Relaxed structures from a DFT study of an N dangling bond (backed by two Si) near the interface of Si2N2O on Si(001)

They can include metastable forms and reference structures, such as a clean host or a free molecule. Learned potentials proposed many of the starting structures, and made any amorphous part.

A reaction's end (H9N50O25Si161, charge -1), relaxed in r2SCAN:
245
Lattice="11.5491 0 0 0 11.5491 0 -0.0578 0.2343 28.0609" pbc="T T T"
O 7.362 7.468 0.107
N 11.323 0.233 0.169
N 3.499 3.334 0.352
Si 9.489 3.913 0.722
Si 6.538 11.484 0.678
Si 1.379 0.332 0.899
Si 5.099 3.698 0.921
Si 5.899 7.628 0.877
Si 1.363 7.77 0.913
Si 9.697 0.1 0.99
Si 10.479 7.811 0.99
Si 2.078 4.025 1.144
Si 1.895 9.811 2.039
Si 5.812 1.812 2.103
Si 9.621 5.875 2.073
Si 5.959 9.648 2.098
Si 9.523 2.068 2.248
Si 5.586 5.707 2.186
Si 9.753 9.675 2.251
Si 1.669 2.09 2.412
Si 1.919 5.984 2.366
Si 7.643 5.823 3.44
Si 3.896 9.764 3.374
Si 3.804 1.929 3.483
Si 7.621 1.998 3.587
Si 11.467 5.786 3.594
Si 7.783 9.627 3.567
Si 0.088 9.753 3.615
Si 11.355 2.05 3.738
Si 3.825 5.937 3.688
Si 7.693 0.042 4.908
Si 3.825 0.054 4.881
Si 3.827 3.892 4.869
Si 7.667 3.948 4.893
Si 7.676 7.713 4.91
Si 11.526 7.774 4.918
Si 3.864 7.906 4.914
Si 11.505 0.083 5.009
Si 11.47 3.958 5.044
Si 5.74 3.948 6.247
Si 1.92 0.082 6.289
Si 5.753 0.071 6.252
Si 9.573 0.058 6.332
Si 1.921 3.91 6.267
Si 9.536 3.947 6.334
Si 1.919 7.797 6.268
Si 5.764 7.813 6.299
Si 9.596 7.763 6.294
Si 1.912 2.01 7.641
Si 5.757 2.02 7.604
Si 1.931 5.843 7.606
Si 5.729 5.854 7.633
Si 1.893 9.712 7.649
Si 9.577 2.008 7.661
Si 9.579 5.856 7.682
Si 5.757 9.735 7.66
Si 9.57 9.686 7.678
Si 3.837 2.032 8.978
Si 7.652 2.018 9.01
Si 11.523 2.02 8.994
Si 0 5.822 8.975
Si 3.814 5.832 9.008
Si 7.642 5.846 9.022
Si 3.823 9.727 9.016
Si 11.523 9.707 9.016
Si 7.653 9.732 9.052
Si 0 7.741 10.322
Si 3.82 7.769 10.331
Si -0.017 0.113 10.36
Si 3.833 0.142 10.354
Si 7.653 0.133 10.404
Si -0.017 3.925 10.393
Si 3.797 3.912 10.395
Si 7.651 3.915 10.407
Si 7.634 7.777 10.358
Si 9.607 7.742 11.633
Si 9.612 0.129 11.714
Si 1.914 0.186 11.711
Si 5.711 7.737 11.71
Si 1.912 7.776 11.694
Si 5.72 0.14 11.759
Si 1.885 3.915 11.801
Si 5.71 3.876 11.763
Si 9.601 3.913 11.758
Si 9.641 9.674 12.93
Si 1.925 9.768 12.943
Si 5.696 9.691 12.989
Si 5.7 5.804 13.085
Si 1.918 5.881 13.11
Si 9.555 5.878 13.063
Si 1.891 2.017 13.25
Si 5.712 2.021 13.246
Si 9.653 2.001 13.168
Si 7.683 9.597 14.19
Si 3.785 9.704 14.35
Si 0.015 9.863 14.251
Si 7.62 5.751 14.426
Si 11.482 5.987 14.382
Si 7.73 1.958 14.52
Si 3.838 5.804 14.523
Si -0.03 2.048 14.683
Si 3.78 1.995 14.71
Si 7.24 7.765 15.552
Si 0.059 8.023 15.605
Si 7.655 11.407 15.597
Si 3.787 7.808 15.728
Si 0.01 4.19 15.849
Si 7.811 3.903 15.905
Si 3.787 11.463 15.906
Si 11.448 11.499 15.933
Si 3.802 4.008 16.093
H 8.69 7.589 16.289
Si 5.834 10.688 16.866
Si 1.875 7.856 17.082
Si 5.585 8.215 17.129
Si 9.876 8.288 17.079
Si 9.372 11.15 17.133
Si 5.892 3.656 17.228
Si 9.741 4.436 17.305
Si 1.798 4.64 17.331
Si 1.831 11.101 17.251
O 9.312 1.018 18.004
N 1.668 6.303 18.046
N 1.919 9.437 17.982
N 9.135 9.603 18.041
N 6.089 2.176 18.266
H 10.058 3.375 18.284
O 1.493 3.5 18.5
Si 9.821 6.561 18.521
O 5.292 7.232 18.464
N 1.929 0.649 18.609
N 6.315 4.673 18.637
Si 6.157 0.473 18.712
N 8.278 7.162 19.04
Si 1.732 2.195 19.42
Si 5.502 5.946 19.44
Si 8.859 1.447 19.486
Si 6.648 3.24 19.508
Si 8.306 8.843 19.468
N 4.86 11.197 19.609
Si 3.316 0.326 19.709
Si 1.13 6.533 19.713
Si 1.663 9.434 19.683
H 7.869 6.661 19.825
N 11.024 6.977 19.754
N 7.509 0.459 19.867
O 6.825 9.373 19.933
N 3.375 2.034 19.969
N 8.249 3.001 19.972
N 4.121 5.103 20.026
O 0.076 9.612 20.009
O 10.13 1.153 20.45
N 2.116 7.895 20.355
N 2.515 10.613 20.608
Si 4.128 3.381 20.681
Si 5.517 9.997 20.748
N 1.366 5.282 20.8
O 6.293 6.454 20.836
Si 10.854 8.38 20.753
N 0.816 2.469 20.946
O 5.721 3.085 20.853
N 9.23 8.774 20.943
Si 3.017 5.442 21.271
N 4.739 8.572 21.436
Si 7.5 0.323 21.586
Si 10.851 2.054 21.595
Si 8.437 3.253 21.685
O 10.049 3.482 21.791
Si 1.355 3.874 21.801
Si 3.087 8.114 21.817
N 3.072 3.845 21.902
N 6.033 11.122 21.989
H 7.698 4.426 22.129
Si 5.921 7.435 22.109
O -0.006 8.232 22.217
Si 2.424 10.764 22.281
N 8.72 10.967 22.337
N 8.04 1.758 22.489
N 3.06 6.566 22.533
Si 8.688 9.284 22.485
O 3.615 11.726 22.705
N 7.173 8.466 22.751
O 1.077 11.405 22.851
N 2.612 9.249 22.998
Si 5.133 0.315 23.216
N 10.754 1.408 23.218
Si 9.137 0.706 23.412
N 5.17 2.026 23.388
H 6.049 2.523 23.428
N 0.809 4.246 23.445
N 5.388 6.374 23.469
H 6.786 8.807 23.633
Si 11.104 8.082 23.771
Si 0.813 1.07 23.896
O 7.953 6.055 23.865
N 10.543 6.5 23.938
N 9.728 9.119 23.928
N 2.199 2.111 23.968
Si 3.781 5.964 24.007
Si 3.873 2.596 24.306
Si 11.325 5.099 24.427
N 3.495 4.305 24.457
Si 6.534 5.955 24.614
Si 1.888 3.664 24.682
Si 2.21 9.358 24.653
Si 9.217 5.943 24.823
N 5.396 11.345 24.814
N 0.887 8.223 24.865
N 8.512 11.562 24.905
N 9.877 4.353 25.014
H 1.81 10.7 24.951
H 5.219 10.397 25.119
O 6.551 4.452 25.218
Si 9.195 10.032 25.29
N 3.217 6.784 25.417
O 0.562 0.698 25.457
O 3.468 9.294 25.748
O 6.44 7.094 25.781
N 0.677 5.531 25.876
Si 1.52 6.982 25.887
N 4.122 2.064 25.973
Si 5.411 0.961 26.073
N 6.854 1.946 26.14
O 8.062 9.188 26.111
O 8.926 6.688 26.238
N 9.789 1.737 26.315
N 1.621 3.228 26.343
O 10.402 10.488 26.289
Si 8.252 0.978 26.371
Si 9.758 3.432 26.445
Si 10.971 0.476 26.549
Si 6.87 3.613 26.598
Si 7.702 7.698 26.611
Si 3.56 7.941 26.663
Si 2.937 2.427 27.151
Si 0.794 4.417 27.266
N 8.364 3.881 27.358
N 1.999 7.668 27.401
O 5.447 11.643 27.458
O 5.774 4.231 27.571
H 10.016 8.197 27.639
N 10.781 3.984 27.693
O 4.731 8.023 27.732
O 2.404 1.006 27.791
N 8.139 0.287 28.002

A reaction's end (H9N50O25Si161, charge -1), relaxed in r2SCAN:
245
Lattice="11.5491 0 0 0 11.5491 0 -0.0578 0.2343 28.0609" pbc="T T T"
O 7.358 7.477 0.113
N 11.322 0.23 0.171
N 3.497 3.335 0.361
Si 9.489 3.91 0.717
Si 6.535 11.484 0.671
Si 1.377 0.336 0.894
Si 5.097 3.699 0.922
Si 5.89 7.629 0.865
Si 1.362 7.77 0.91
Si 9.696 0.099 0.984
Si 10.476 7.809 0.993
Si 2.07 4.026 1.138
Si 1.896 9.811 2.039
Si 5.813 1.81 2.104
Si 9.62 5.87 2.076
Si 5.96 9.644 2.096
Si 9.523 2.063 2.249
Si 5.584 5.71 2.185
Si 9.755 9.676 2.251
Si 1.668 2.09 2.411
Si 1.92 5.982 2.365
Si 7.644 5.816 3.444
Si 3.898 9.759 3.375
Si 3.806 1.92 3.481
Si 7.623 1.991 3.59
Si 11.471 5.777 3.596
Si 7.784 9.619 3.568
Si 0.091 9.75 3.615
Si 11.357 2.045 3.74
Si 3.826 5.931 3.688
Si 3.83 0.048 4.88
Si 3.834 3.884 4.865
Si 7.672 3.94 4.895
Si 7.682 7.706 4.911
Si 11.533 7.767 4.915
Si 3.867 7.899 4.912
Si 7.698 11.583 4.909
Si 11.511 0.078 5.009
Si 11.475 3.95 5.046
Si 5.744 3.941 6.247
Si 1.927 0.075 6.288
Si 5.757 0.064 6.253
Si 1.929 3.9 6.264
Si 9.542 3.939 6.336
Si 1.925 7.788 6.268
Si 5.769 7.806 6.298
Si 9.604 7.752 6.297
Si 9.578 11.598 6.333
Si 1.926 2.001 7.64
Si 5.764 2.013 7.605
Si 1.942 5.83 7.608
Si 5.737 5.845 7.636
Si 1.902 9.703 7.649
Si 9.584 1.998 7.664
Si 9.589 5.843 7.69
Si 5.764 9.728 7.662
Si 9.579 9.679 7.684
Si -0.01 2.004 8.987
Si 3.847 2.029 8.985
Si 7.659 2.009 9.012
Si 0.016 5.804 8.98
Si 3.825 5.822 9.012
Si 7.652 5.837 9.028
Si -0.013 9.696 9.015
Si 3.83 9.72 9.016
Si 7.66 9.725 9.053
Si 0.015 7.729 10.317
Si 3.827 7.76 10.33
Si -0.008 0.101 10.356
Si 3.837 0.134 10.357
Si 7.664 0.123 10.407
Si 0.005 3.899 10.391
Si 3.819 3.907 10.411
Si 7.665 3.904 10.412
Si 7.648 7.769 10.358
Si 9.625 7.74 11.627
Si 9.627 0.117 11.718
Si 1.92 0.167 11.721
Si 5.722 7.731 11.706
Si 1.924 7.762 11.699
Si 5.725 0.134 11.764
Si 1.9 3.904 11.816
Si 5.733 3.88 11.788
Si 9.623 3.892 11.753
Si 9.645 9.67 12.936
Si 9.594 5.863 13.034
Si 1.914 9.747 12.956
Si 5.701 9.686 12.979
Si 5.752 5.816 13.105
Si 1.927 5.875 13.125
Si 9.661 1.986 13.178
Si 1.893 2 13.26
Si 5.725 2.009 13.255
Si 7.684 9.571 14.18
Si 3.783 9.695 14.342
Si 0.011 9.824 14.284
Si 7.698 5.787 14.427
Si 11.493 6.005 14.395
Si 7.736 1.943 14.531
Si 3.863 5.803 14.518
Si -0.026 2.045 14.692
Si 3.792 1.985 14.71
Si 7.675 11.372 15.593
Si 3.779 7.805 15.734
Si 7.609 7.775 15.681
Si 11.496 8.006 15.684
Si 7.826 3.895 15.896
Si -0.009 4.197 15.851
Si 3.806 11.438 15.915
Si 11.436 11.498 15.937
Si 3.813 3.998 16.096
H 7.259 5.906 16.918
Si 9.529 8.187 16.95
Si 5.859 10.674 16.889
Si 1.839 7.868 17.078
Si 5.67 8.17 17.058
Si 5.903 3.643 17.247
Si 9.373 11.079 17.177
Si 9.737 4.401 17.342
Si 1.792 4.65 17.325
Si 1.824 11.105 17.253
H 7.487 6.233 17.572
O 9.294 0.973 18.01
N 1.684 6.306 18.031
N 1.896 9.448 17.982
N 9.103 9.572 18.061
H 10.089 3.269 18.23
N 6.095 2.153 18.262
O 5.342 7.238 18.419
O 1.484 3.509 18.488
Si 9.698 6.559 18.536
N 1.93 0.664 18.597
Si 6.163 0.463 18.725
N 6.273 4.627 18.669
N 8.199 7.114 19.069
Si 1.727 2.208 19.413
Si 8.857 1.432 19.488
Si 6.637 3.211 19.524
Si 5.571 5.98 19.455
Si 8.253 8.726 19.49
N 4.852 11.204 19.607
Si 3.316 0.346 19.705
Si 1.103 6.556 19.684
N 11.009 7.034 19.664
Si 1.643 9.454 19.687
N 7.499 0.461 19.882
O 6.799 9.377 19.937
N 3.37 2.057 19.957
N 8.246 2.99 19.971
N 4.139 5.14 20.02
O 0.067 9.649 20.036
N 2.101 7.911 20.343
O 10.13 1.152 20.455
N 2.507 10.636 20.604
Si 4.125 3.416 20.661
Si 10.826 8.394 20.724
Si 5.508 9.998 20.749
N 1.349 5.309 20.78
N 0.808 2.486 20.938
O 5.705 3.063 20.865
O 6.259 6.466 20.882
N 9.21 8.763 20.957
Si 3.01 5.47 21.245
N 4.716 8.592 21.453
Si 7.492 0.323 21.593
Si 10.847 2.063 21.592
Si 8.433 3.26 21.679
O 10.045 3.489 21.791
Si 1.344 3.902 21.779
Si 3.068 8.124 21.811
N 3.059 3.871 21.881
N 6.022 11.13 21.993
H 7.686 4.426 22.126
Si 5.907 7.455 22.121
O -0.024 8.203 22.192
Si 2.413 10.776 22.276
N 8.71 10.967 22.349
N 8.037 1.763 22.492
N 3.041 6.577 22.529
Si 8.673 9.28 22.483
O 3.604 11.724 22.731
N 7.147 8.495 22.772
O 1.067 11.418 22.85
N 2.579 9.257 22.989
Si 5.127 0.316 23.219
N 10.749 1.421 23.221
Si 9.133 0.711 23.407
N 5.171 2.025 23.403
H 6.042 2.535 23.381
N 0.803 4.257 23.438
N 5.369 6.395 23.491
H 6.724 8.915 23.601
Si 11.094 8.075 23.745
Si 0.807 1.081 23.893
O 7.937 6.066 23.876
N 10.528 6.497 23.938
N 9.727 9.119 23.926
N 2.197 2.116 23.967
Si 3.766 5.973 23.997
Si 3.872 2.606 24.302
N 3.49 4.311 24.45
Si 11.312 5.099 24.422
Si 6.518 5.969 24.623
Si 2.188 9.36 24.642
Si 1.886 3.67 24.666
Si 9.205 5.945 24.824
N 5.393 11.344 24.82
N 0.872 8.219 24.853
N 8.516 11.563 24.911
N 9.865 4.352 25.017
H 1.783 10.697 24.961
H 5.185 10.403 25.13
O 6.544 4.462 25.228
Si 9.2 10.03 25.284
N 3.197 6.776 25.422
O 0.561 0.715 25.459
O 3.454 9.292 25.737
O 6.431 7.097 25.804
N 0.653 5.539 25.882
Si 1.501 6.986 25.88
N 4.121 2.074 25.975
Si 5.408 0.967 26.068
O 8.073 9.191 26.124
N 6.854 1.948 26.15
O 8.921 6.686 26.247
N 9.784 1.738 26.331
N 1.625 3.243 26.338
O 10.406 10.489 26.291
Si 8.25 0.976 26.368
Si 9.754 3.433 26.445
Si 10.969 0.476 26.545
Si 6.867 3.617 26.598
Si 7.701 7.702 26.612
Si 3.545 7.941 26.652
Si 2.935 2.436 27.144
Si 0.788 4.423 27.256
N 8.362 3.882 27.366
N 1.982 7.677 27.397
O 5.439 11.652 27.461
O 5.777 4.235 27.581
H 10.021 8.188 27.641
N 10.781 3.979 27.698
O 4.708 8.024 27.738
O 2.402 1.015 27.792
N 8.135 0.284 28.007

A reaction's end (H9N50O25Si161, charge -1), relaxed in HSE06:
245
Lattice="11.5491 0 0 0 11.5491 0 -0.0578 0.2343 28.0609" pbc="T T T"
O 7.347 7.494 0.1
N 11.325 0.242 0.167
N 3.504 3.333 0.37
Si 9.507 3.923 0.728
Si 6.544 11.509 0.676
Si 1.378 0.341 0.889
Si 5.097 3.699 0.945
Si 5.886 7.636 0.861
Si 1.365 7.765 0.913
Si 9.704 0.11 0.979
Si 10.479 7.808 1.014
Si 2.079 4.024 1.141
Si 1.891 9.811 2.039
Si 5.818 1.813 2.126
Si 9.626 5.869 2.098
Si 5.96 9.654 2.091
Si 5.584 5.716 2.195
Si 9.532 2.068 2.253
Si 9.757 9.685 2.252
Si 1.674 2.088 2.413
Si 1.923 5.979 2.371
Si 3.895 9.757 3.375
Si 3.806 1.911 3.49
Si 7.643 5.809 3.454
Si 7.633 1.989 3.599
Si 11.476 5.768 3.605
Si 7.783 9.616 3.566
Si 0.091 9.745 3.618
Si 11.363 2.039 3.746
Si 3.825 5.926 3.698
Si 3.833 3.874 4.872
Si 7.673 3.933 4.906
Si 7.682 7.7 4.911
Si 11.531 7.759 4.916
Si 3.864 7.896 4.915
Si 3.826 11.587 4.887
Si 7.699 11.575 4.91
Si 11.511 0.07 5.014
Si 11.478 3.939 5.056
Si 1.923 0.06 6.296
Si 1.93 3.881 6.276
Si 5.742 3.924 6.255
Si 9.543 3.925 6.345
Si 9.602 7.738 6.297
Si 1.92 7.774 6.269
Si 5.768 7.791 6.297
Si 5.758 11.599 6.254
Si 9.577 11.584 6.336
Si 5.76 1.993 7.613
Si 1.937 5.815 7.611
Si 5.734 5.83 7.637
Si 1.892 9.683 7.65
Si 1.921 1.98 7.656
Si 9.579 1.981 7.671
Si 9.585 5.83 7.694
Si 5.764 9.71 7.658
Si 9.575 9.662 7.684
Si 3.846 1.995 8.997
Si 7.655 1.987 9.019
Si 11.528 1.98 9.001
Si 0.01 5.783 8.983
Si 3.821 5.799 9.013
Si 7.647 5.818 9.03
Si 3.826 9.69 9.003
Si 11.527 9.671 9.019
Si 7.656 9.702 9.053
Si 0.003 7.703 10.322
Si 3.821 7.739 10.324
Si 7.659 0.094 10.41
Si -0.008 3.88 10.4
Si 3.814 3.881 10.411
Si 7.659 3.884 10.416
Si 7.642 7.747 10.361
Si -0.021 11.617 10.364
Si 3.832 11.634 10.357
Si 9.613 7.703 11.638
Si 1.913 0.122 11.718
Si 1.919 7.736 11.69
Si 5.711 7.707 11.703
Si 9.613 11.624 11.731
Si 1.896 3.871 11.812
Si 5.726 3.858 11.789
Si 9.61 3.872 11.767
Si 5.718 11.633 11.764
Si 5.706 9.642 13.004
Si 9.626 9.623 12.957
Si 1.895 9.707 12.967
Si 1.92 5.849 13.107
Si 5.735 5.801 13.105
Si 9.571 5.838 13.065
Si 1.892 1.956 13.243
Si 5.701 1.967 13.227
Si 9.653 1.952 13.174
Si 7.682 9.478 14.231
Si 3.772 9.674 14.342
Si -0.009 9.763 14.308
Si 11.502 5.962 14.384
Si 7.702 1.883 14.486
Si 3.843 5.79 14.508
Si 7.655 5.753 14.455
Si -0.018 2.002 14.67
Si 3.784 1.967 14.7
Si 7.672 11.326 15.583
Si 3.769 7.791 15.732
Si 11.489 7.937 15.709
Si 7.796 3.83 15.823
Si -0.017 4.142 15.812
Si 7.64 7.693 15.778
Si 3.802 11.422 15.908
Si 11.443 11.463 15.932
Si 3.788 3.99 16.082
Si 5.858 10.666 16.889
Si 1.837 7.857 17.092
Si 9.57 8.06 17.061
Si 5.665 8.15 17.05
Si 5.899 3.658 17.199
Si 9.67 4.424 17.176
Si 9.38 11.07 17.159
Si 1.761 4.646 17.323
Si 1.831 11.097 17.261
O 9.298 0.95 18.005
N 1.686 6.302 18.04
N 1.902 9.447 17.99
H 9.95 3.277 18.079
N 9.127 9.567 18.055
N 6.089 2.188 18.245
O 5.304 7.258 18.423
O 1.479 3.499 18.485
N 1.945 0.658 18.608
N 6.295 4.684 18.602
Si 6.173 0.495 18.709
Si 9.678 6.412 18.764
N 8.178 7.231 19.14
Si 1.726 2.211 19.418
Si 5.493 5.969 19.405
Si 8.858 1.454 19.467
Si 6.641 3.259 19.485
Si 8.309 8.899 19.486
N 11.08 7.211 19.632
N 4.872 11.235 19.59
Si 3.334 0.363 19.704
Si 1.108 6.612 19.687
Si 1.685 9.487 19.698
H 9.57 5.286 19.756
N 7.501 0.486 19.872
N 8.239 3.003 19.947
N 3.368 2.067 19.963
N 4.094 5.137 19.978
H 7.767 6.813 19.969
O 6.826 9.436 19.958
O 0.139 9.775 20.103
N 2.136 7.941 20.347
O 10.122 1.178 20.444
Si 4.112 3.435 20.646
N 2.58 10.645 20.625
Si 10.883 8.503 20.728
O 5.703 3.132 20.825
N 1.33 5.345 20.778
O 6.218 6.463 20.839
Si 5.516 10.047 20.752
N 0.806 2.504 20.936
N 9.258 8.872 20.942
Si 2.99 5.495 21.224
N 4.741 8.624 21.446
Si 7.49 0.367 21.586
Si 10.843 2.079 21.584
Si 8.439 3.284 21.647
O 10.046 3.501 21.786
Si 1.331 3.928 21.77
Si 3.093 8.156 21.806
N 3.049 3.901 21.866
N 6.017 11.176 21.99
H 7.696 4.456 22.088
Si 5.904 7.468 22.101
O -0.02 8.263 22.212
Si 2.437 10.795 22.294
N 8.689 11.007 22.361
N 8.038 1.8 22.48
N 3.077 6.6 22.502
Si 8.684 9.322 22.478
N 7.181 8.476 22.737
O 1.087 11.448 22.84
O 3.611 11.736 22.795
N 2.597 9.271 22.997
Si 5.142 0.346 23.238
N 10.751 1.435 23.209
Si 9.129 0.75 23.405
N 5.171 2.056 23.402
H 6.037 2.572 23.378
N 0.8 4.285 23.432
N 5.384 6.415 23.478
H 6.814 8.784 23.637
Si 11.091 8.111 23.754
Si 0.81 1.106 23.882
O 7.945 6.066 23.875
N 9.719 9.154 23.927
N 2.191 2.153 23.964
Si 3.776 5.994 23.98
N 10.532 6.53 23.952
Si 3.864 2.627 24.299
N 3.49 4.338 24.439
Si 11.316 5.127 24.42
Si 6.527 5.999 24.622
Si 2.191 9.374 24.647
Si 1.884 3.708 24.666
Si 9.209 5.97 24.83
N 5.433 11.381 24.833
N 0.87 8.241 24.861
H 1.771 10.711 24.946
N 8.527 11.609 24.916
N 9.876 4.385 25.029
H 5.215 10.444 25.142
O 6.543 4.514 25.267
Si 9.198 10.072 25.282
O 0.557 0.733 25.445
N 3.202 6.814 25.398
O 6.441 7.159 25.769
O 3.442 9.32 25.757
N 0.685 5.541 25.866
Si 1.509 7.002 25.869
N 4.123 2.096 25.97
Si 5.424 1.008 26.073
O 8.081 9.228 26.126
N 6.867 1.988 26.159
O 8.912 6.718 26.243
N 9.795 1.771 26.34
N 1.636 3.259 26.337
O 10.403 10.519 26.289
Si 8.26 1.013 26.377
Si 10.972 0.502 26.54
Si 9.766 3.465 26.453
Si 6.882 3.65 26.618
Si 7.702 7.74 26.605
Si 3.542 7.959 26.65
Si 2.938 2.446 27.144
Si 0.804 4.437 27.254
N 8.379 3.91 27.379
N 1.985 7.672 27.396
O 5.448 11.7 27.469
O 5.797 4.238 27.619
N 10.795 4.011 27.702
O 4.704 8.018 27.736
H 10.018 8.171 27.663
O 2.398 1.029 27.79
N 8.142 0.312 28.01

A reaction's end (H9N50O25Si161, charge -1), relaxed in HSE06:
245
Lattice="11.5491 0 0 0 11.5491 0 -0.0578 0.2343 28.0609" pbc="T T T"
O 7.343 7.494 0.108
N 11.325 0.221 0.164
N 3.505 3.325 0.368
Si 9.505 3.906 0.725
Si 6.543 11.497 0.672
Si 1.377 0.332 0.89
Si 5.098 3.689 0.943
Si 5.876 7.635 0.858
Si 1.362 7.762 0.906
Si 9.702 0.099 0.976
Si 10.476 7.806 1.013
Si 2.079 4.016 1.139
Si 1.891 9.806 2.039
Si 5.817 1.806 2.126
Si 9.624 5.864 2.091
Si 5.957 9.651 2.094
Si 5.581 5.714 2.19
Si 9.531 2.058 2.254
Si 9.756 9.681 2.257
Si 1.672 2.083 2.412
Si 1.922 5.977 2.365
Si 7.642 5.815 3.45
Si 3.894 9.761 3.377
Si 3.805 1.914 3.49
Si 7.631 1.991 3.6
Si 11.476 5.775 3.602
Si 7.781 9.62 3.568
Si 0.091 9.749 3.62
Si 11.362 2.042 3.747
Si 3.824 5.931 3.694
Si 3.826 0.045 4.89
Si 3.833 3.882 4.869
Si 7.673 3.941 4.902
Si 7.682 7.707 4.913
Si 11.533 7.766 4.918
Si 3.864 7.901 4.916
Si 7.699 11.581 4.915
Si 11.513 0.077 5.017
Si 11.478 3.948 5.053
Si 1.925 0.073 6.301
Si 5.757 0.063 6.259
Si 1.93 3.897 6.273
Si 5.743 3.94 6.251
Si 9.543 3.94 6.342
Si 1.923 7.789 6.274
Si 5.768 7.806 6.3
Si 9.603 7.752 6.299
Si 9.579 11.597 6.339
Si 5.762 2.014 7.611
Si 1.94 5.83 7.613
Si 5.736 5.845 7.638
Si 1.924 2.001 7.654
Si 9.582 1.998 7.67
Si 9.587 5.845 7.694
Si 1.898 9.7 7.66
Si 5.763 9.726 7.667
Si 9.577 9.677 7.689
Si -0.017 2.005 8.999
Si 3.849 2.029 8.995
Si 7.657 2.011 9.018
Si 0.013 5.805 8.986
Si 3.824 5.823 9.016
Si 7.649 5.838 9.032
Si -0.019 9.693 9.025
Si 3.829 9.719 9.023
Si 7.658 9.724 9.058
Si 0.007 7.725 10.327
Si 3.826 7.759 10.336
Si -0.014 0.098 10.366
Si 3.839 0.133 10.364
Si 7.662 0.122 10.411
Si -0.003 3.904 10.402
Si 3.817 3.911 10.418
Si 7.662 3.907 10.418
Si 7.645 7.769 10.364
Si 9.616 7.733 11.641
Si 9.618 0.11 11.729
Si 1.918 0.171 11.723
Si 5.72 7.732 11.713
Si 1.919 7.764 11.701
Si 5.726 0.132 11.772
Si 1.897 3.907 11.82
Si 5.732 3.887 11.796
Si 9.614 3.899 11.768
Si 5.701 9.684 12.991
Si 9.634 9.662 12.951
Si 1.913 9.75 12.955
Si 5.745 5.822 13.119
Si 1.918 5.879 13.126
Si 9.576 5.865 13.065
Si 9.659 1.986 13.18
Si 1.89 2.003 13.263
Si 5.719 2.012 13.255
Si 7.676 9.543 14.205
Si 3.779 9.697 14.344
Si 0.011 9.832 14.28
Si 11.49 6.012 14.402
Si 7.731 1.939 14.524
Si 3.851 5.811 14.518
Si 7.674 5.783 14.47
Si 3.789 1.986 14.712
Si -0.03 2.051 14.693
Si 7.672 11.369 15.593
Si 3.783 7.812 15.739
Si 7.613 7.755 15.732
Si 11.503 8.018 15.682
Si 7.817 3.889 15.894
Si -0.021 4.203 15.855
Si 3.805 11.437 15.917
Si 11.437 11.503 15.936
Si 3.805 4.005 16.088
Si 9.54 8.215 16.946
Si 5.861 10.677 16.895
Si 1.841 7.873 17.081
Si 5.678 8.162 17.068
Si 5.901 3.659 17.23
Si 9.374 11.101 17.172
Si 9.708 4.429 17.326
Si 1.787 4.653 17.322
Si 1.825 11.107 17.26
O 9.297 0.987 18.013
N 1.686 6.309 18.021
N 1.895 9.453 17.983
N 9.109 9.596 18.044
H 10.036 3.303 18.226
N 6.098 2.18 18.253
O 5.318 7.25 18.419
O 1.489 3.503 18.476
Si 9.663 6.582 18.502
N 1.934 0.664 18.604
N 6.322 4.666 18.619
Si 6.163 0.485 18.726
N 8.163 7.149 19.002
Si 1.729 2.214 19.416
Si 5.595 5.992 19.431
Si 8.856 1.445 19.49
Si 6.654 3.244 19.501
Si 8.251 8.745 19.462
N 11.007 7.054 19.619
N 4.856 11.22 19.603
Si 3.317 0.351 19.706
Si 1.095 6.564 19.668
Si 1.648 9.457 19.689
N 7.496 0.479 19.878
O 6.803 9.403 19.923
N 3.37 2.06 19.957
N 8.252 3.002 19.974
N 4.156 5.14 19.992
O 0.079 9.656 20.05
N 2.103 7.911 20.333
O 10.127 1.162 20.454
Si 4.132 3.428 20.639
N 2.525 10.633 20.606
Si 10.822 8.393 20.701
Si 5.513 10.01 20.742
O 5.713 3.092 20.833
N 1.356 5.317 20.763
N 0.804 2.5 20.934
O 6.258 6.468 20.872
N 9.209 8.78 20.925
H 8.84 6.105 21.149
Si 3.021 5.481 21.212
N 4.723 8.601 21.443
Si 7.497 0.319 21.587
Si 10.845 2.066 21.594
H 9.4 5.843 21.562
Si 8.42 3.242 21.689
O 10.03 3.476 21.812
Si 1.352 3.913 21.772
Si 3.076 8.129 21.793
N 3.067 3.886 21.86
N 6.024 11.134 21.99
Si 5.906 7.456 22.111
H 7.633 4.362 22.175
O 11.497 8.166 22.175
Si 2.423 10.773 22.278
N 8.711 10.96 22.342
N 8.039 1.743 22.49
N 3.067 6.58 22.501
Si 8.678 9.275 22.461
N 7.155 8.486 22.755
O 1.084 11.43 22.842
O 3.612 11.707 22.756
N 2.57 9.248 22.978
Si 5.138 0.318 23.224
N 10.754 1.41 23.215
Si 9.139 0.7 23.398
N 5.17 2.027 23.399
H 6.036 2.542 23.365
N 0.805 4.267 23.431
N 5.376 6.402 23.49
H 6.747 8.891 23.595
Si 11.085 8.064 23.733
Si 0.813 1.085 23.886
O 7.94 6.056 23.897
N 9.728 9.118 23.909
N 2.195 2.131 23.961
Si 3.771 5.976 23.978
N 10.524 6.493 23.967
Si 3.868 2.608 24.295
N 3.491 4.317 24.437
Si 11.312 5.093 24.426
Si 6.518 5.981 24.633
Si 2.177 9.344 24.63
Si 1.888 3.686 24.664
Si 9.203 5.937 24.849
N 0.866 8.202 24.837
N 5.413 11.354 24.825
H 1.747 10.675 24.943
N 8.53 11.566 24.908
N 9.873 4.349 25.034
H 5.178 10.422 25.138
O 6.539 4.487 25.265
Si 9.21 10.03 25.27
N 3.195 6.785 25.403
O 0.567 0.714 25.452
O 3.437 9.295 25.731
O 6.433 7.125 25.795
N 0.675 5.519 25.873
Si 1.502 6.978 25.866
N 4.125 2.08 25.969
Si 5.421 0.985 26.063
N 6.87 1.958 26.146
O 8.095 9.19 26.12
N 9.794 1.735 26.333
N 1.638 3.24 26.336
O 8.91 6.679 26.267
O 10.416 10.487 26.276
Si 8.26 0.977 26.365
Si 10.976 0.471 26.536
Si 9.766 3.427 26.457
Si 6.882 3.621 26.613
Si 7.702 7.712 26.613
Si 3.535 7.944 26.642
Si 2.942 2.433 27.144
Si 0.8 4.413 27.254
N 8.379 3.875 27.38
N 1.974 7.668 27.387
O 5.448 11.681 27.464
O 5.802 4.212 27.618
N 10.795 3.975 27.706
O 4.691 8.019 27.735
H 10.012 8.178 27.664
O 2.403 1.018 27.795
N 8.141 0.291 28.007
